Relaxed crystal structures

NaBr (Fm-3m), relaxed in r2SCAN+rVV10:
{"group": "Fm-3m", "cell": {"a": 5.9}, "sites": [["Na", "4a", 0, 0, 0], ["Br", "4b", 0.5, 0.5, 0.5]]}
